Relaxed crystal structures

Ba2TbTaO6 (I4/m), relaxed in r2SCAN:
{"group": "I4/m", "cell": {"a": 5.976, "c": 8.512}, "sites": [["Ba", "4d", 0, 0.5, 0.25], ["Tb", "2a", 0, 0, 0], ["Ta", "2b", 0, 0, 0.5], ["O", "4e", 0, 0, 0.2652], ["O", "8h", 0.2363, 0.2948, 0]]}

NaTaB2O6 (Pmn21), relaxed in r2SCAN:
{"group": "Pmn2_1", "cell": {"a": 7.46, "b": 3.976, "c": 8.877}, "sites": [["Na", "2a", 0, -0.1777, 0.64], ["Ta", "2a", 0, 0.2305, -0.0089], ["B", "4b", 0.1643, -0.0277, 0.2818], ["O", "2a", 0, 0.688, -0.0118], ["O", "2a", 0, -0.0812, 0.3539], ["O", "4b", 0.18, 0.1638, 0.1558], ["O", "4b", 0.3116, -0.1772, 0.34]]}

NaTaB2O6 (Pna21), relaxed in r2SCAN:
{"group": "Pna2_1", "cell": {"a": 7.757, "b": 7.377, "c": 8.871}, "sites": [["Na", "4a", 0.6202, 0.2862, 0.61], ["Ta", "4a", 0.3657, 0.2236, -0.0496], ["B", "4a", 0.2552, 0.3844, 0.2451], ["B", "4a", 0.2101, 0.0565, 0.2362], ["O", "4a", 0.6001, 0.1983, -0.0536], ["O", "4a", 0.2034, 0.2227, 0.3123], ["O", "4a", 0.3652, 0.3887, 0.1257], ["O", "4a", 0.2987, 0.0342, 0.1052], ["O", "4a", 0.1926, 0.5431, 0.2976], ["O", "4a", 0.1217, 0.9153, 0.2971]]}

NaTaB2O6 (R-3c), relaxed in r2SCAN:
{"group": "R-3c", "cell": {"a": 4.904, "c": 32.149}, "sites": [["Na", "6a", 0, 0, 0.25], ["Ta", "6b", 0, 0, 0], ["B", "12c", 0, 0, 0.3691], ["O", "36f", 0.0872, 0.7245, 0.0358]]}
